Relaxed structures from a DFT study of one Sn atom on free-standing monolayer 1H-WS2 with one S vacancy in the upper face

They can include metastable forms and reference structures, such as a clean host or a free molecule. Learned potentials proposed many of the starting structures, and made any amorphous part.

A slab (S53SnW27), relaxed in r2SCAN+rVV10:
81
Lattice="14.2655 8.2362 0 -14.2655 8.2362 0 0 0 17" pbc="T T F"
S -0.001 0.022 6.542
S -4.758 2.769 6.585
S -1.591 2.773 6.556
S 1.589 2.772 6.557
S 4.756 2.768 6.585
S -9.509 5.512 6.583
S -6.341 5.513 6.589
S -3.173 5.514 6.586
S -0.001 5.515 6.583
S 3.171 5.513 6.587
S 6.338 5.513 6.589
S 9.507 5.511 6.583
S -11.089 8.26 6.557
S -7.925 8.26 6.587
S -4.756 8.258 6.592
S -1.587 8.259 6.589
S 1.585 8.258 6.589
S 4.754 8.258 6.592
S 7.923 8.26 6.586
S 11.087 8.259 6.556
S -6.341 11.003 6.589
S -3.17 11.002 6.587
S -0.001 11.001 6.585
S 3.169 11.001 6.586
S 6.339 11.002 6.588
S -1.588 13.742 6.557
S 1.587 13.742 6.556
W -1.57 0.928 8.093
W 1.567 0.927 8.094
W -3.168 3.678 8.142
W -0.001 3.667 8.13
W 3.165 3.677 8.142
W -11.11 6.435 8.13
W -7.928 6.429 8.149
W -1.587 6.426 8.149
W 1.584 6.426 8.149
W 7.926 6.429 8.149
W 11.108 6.435 8.13
W -9.518 9.173 8.143
W 9.516 9.173 8.142
W -4.754 11.919 8.149
W -1.583 11.924 8.142
W 1.582 11.924 8.142
W 4.752 11.919 8.149
W 0 14.683 8.094
W -6.342 3.683 8.151
W 6.34 3.683 8.152
W -4.756 6.427 8.154
W 4.754 6.426 8.154
W -6.343 9.174 8.154
W -3.17 9.175 8.154
W -0.001 9.173 8.151
W 3.168 9.174 8.154
W 6.341 9.173 8.153
S -1.565 2.734 9.691
S 1.562 2.734 9.692
S -4.751 2.764 9.708
S 4.749 2.764 9.708
S -9.524 5.52 9.703
S -6.344 5.513 9.715
S -3.167 5.504 9.712
S -0.001 5.498 9.703
S 3.165 5.504 9.712
S 6.342 5.513 9.715
S 9.522 5.52 9.703
S -11.136 8.256 9.692
S -7.936 8.259 9.712
S -4.756 8.258 9.717
S -1.585 8.256 9.715
S 1.583 8.256 9.715
S 4.754 8.258 9.717
S 7.934 8.259 9.712
S 11.134 8.256 9.691
S -6.34 11.006 9.715
S -3.166 11.012 9.712
S -0.001 11.009 9.708
S 3.164 11.011 9.712
S 6.338 11.006 9.715
S -1.568 13.785 9.692
S 1.566 13.783 9.692
Sn -0.003 0.021 10.458

A slab (S53SnW27), relaxed in r2SCAN+rVV10:
81
Lattice="14.2655 8.2362 0 -14.2655 8.2362 0 0 0 17" pbc="T T F"
Sn -0.734 15.005 5.817
S 14.222 8.259 7.889
S 1.585 2.728 7.993
S -4.785 2.762 8.029
S -1.624 2.773 7.96
S 4.747 2.754 8.04
S -9.501 5.487 8.024
S -6.348 5.501 8.045
S -3.187 5.506 8.034
S -0.01 5.498 8.026
S 3.158 5.488 8.046
S 9.49 5.503 8.027
S -7.931 8.248 8.041
S -1.594 8.243 8.044
S 7.894 8.245 8.042
S -11.091 8.252 7.978
S 11.032 8.259 7.963
S -6.352 10.991 8.049
S -3.18 10.986 8.033
S 0.002 10.976 8.034
S 3.158 10.981 8.049
S 6.324 10.982 8.05
S 1.582 13.713 7.983
S -1.586 13.755 7.99
S 6.32 5.496 8.052
S -4.766 8.247 8.051
S 1.578 8.237 8.052
S 4.737 8.237 8.061
W -0.022 3.627 9.547
W -12.733 9.064 9.495
W 12.663 9.15 9.459
W 0.084 14.73 9.505
W 3.146 3.641 9.591
W -6.355 3.67 9.606
W -3.179 3.66 9.577
W 6.326 3.665 9.612
W -11.114 6.415 9.553
W -7.937 6.417 9.601
W -4.763 6.413 9.61
W -1.595 6.404 9.598
W 1.569 6.398 9.605
W 4.735 6.402 9.619
W 7.915 6.415 9.603
W 11.091 6.463 9.555
W -9.535 9.153 9.59
W -6.353 9.161 9.612
W -3.176 9.166 9.607
W -0.008 9.158 9.607
W 3.154 9.157 9.62
W 6.325 9.156 9.618
W 9.499 9.164 9.583
W -4.754 11.915 9.597
W -1.576 11.909 9.574
W 1.57 11.921 9.597
W 4.74 11.906 9.606
S 1.518 2.634 11.097
S -1.566 2.669 11.098
S -0.016 5.446 11.141
S -9.541 5.514 11.149
S 9.535 5.523 11.145
S -11.192 8.225 11.118
S 11.163 8.266 11.111
S -1.523 13.833 11.072
S 1.558 13.82 11.141
S -4.754 2.749 11.155
S 4.725 2.738 11.163
S -6.354 5.501 11.17
S -3.171 5.477 11.161
S 3.14 5.464 11.171
S 6.333 5.495 11.176
S -7.955 8.245 11.166
S -4.761 8.248 11.173
S -1.594 8.236 11.167
S 1.565 8.231 11.175
S 4.738 8.237 11.183
S 7.932 8.244 11.168
S -6.341 10.998 11.169
S -3.156 11.017 11.157
S -0.016 11.01 11.16
S 3.147 11.006 11.172
S 6.326 10.993 11.174

A slab (S53SnW27), relaxed in r2SCAN+rVV10:
81
Lattice="14.2655 8.2362 0 -14.2655 8.2362 0 0 0 17" pbc="T T F"
Sn -0.882 1.307 5.803
S 0.008 0.019 7.914
S 1.619 2.734 8.011
S -1.578 2.784 7.963
S -9.49 5.49 8.029
S -6.334 5.503 8.049
S -3.172 5.515 8.037
S 0.022 5.508 8.035
S 11.078 8.238 7.99
S -11.091 8.264 8.005
S 0.009 10.977 8.041
S 3.184 10.974 8.047
S 9.498 10.985 8.031
S -1.573 13.718 7.992
S 1.601 13.701 7.969
S 4.769 2.754 8.066
S 3.189 5.49 8.063
S 6.35 5.493 8.074
S -1.577 8.247 8.053
S 1.602 8.24 8.059
S 4.767 8.233 8.071
S 7.929 8.236 8.056
S -7.922 8.252 8.059
S -4.753 8.253 8.064
S -6.335 10.99 8.071
S -3.163 10.987 8.053
S 6.347 10.978 8.053
S -4.748 13.729 8.051
W -1.546 0.937 9.482
W -12.74 9.107 9.531
W 0.059 14.686 9.48
W 0.019 3.641 9.564
W 3.171 3.649 9.617
W -6.333 3.668 9.608
W -3.169 3.662 9.576
W 6.348 3.664 9.637
W -11.109 6.415 9.555
W -7.925 6.414 9.61
W -4.748 6.414 9.614
W -1.575 6.405 9.601
W 1.597 6.405 9.616
W 4.764 6.404 9.637
W 7.945 6.413 9.625
W 11.137 6.429 9.572
W -9.525 9.155 9.613
W -6.339 9.159 9.631
W -3.159 9.163 9.622
W 0.012 9.157 9.615
W 3.181 9.157 9.625
W 6.355 9.155 9.626
W 9.534 9.159 9.594
W -4.738 11.907 9.623
W -1.564 11.915 9.593
W 1.593 11.913 9.59
W 4.76 11.904 9.606
S -1.543 2.693 11.109
S 1.537 2.662 11.133
S -9.534 5.511 11.15
S -11.188 8.221 11.132
S 11.208 8.263 11.114
S -1.496 13.817 11.105
S 1.559 13.805 11.119
S -4.729 2.749 11.159
S -6.337 5.497 11.174
S -3.154 5.475 11.161
S 0.006 5.461 11.152
S 3.165 5.476 11.19
S 6.359 5.497 11.197
S -7.943 8.237 11.182
S -4.745 8.241 11.186
S -1.572 8.233 11.175
S 1.591 8.238 11.183
S 4.767 8.244 11.193
S 7.964 8.248 11.181
S -9.52 10.973 11.189
S -6.324 10.99 11.195
S -3.139 11.008 11.179
S 0.013 11.005 11.164
S 3.169 11.007 11.172
S 6.348 10.996 11.177
S -4.701 13.754 11.165
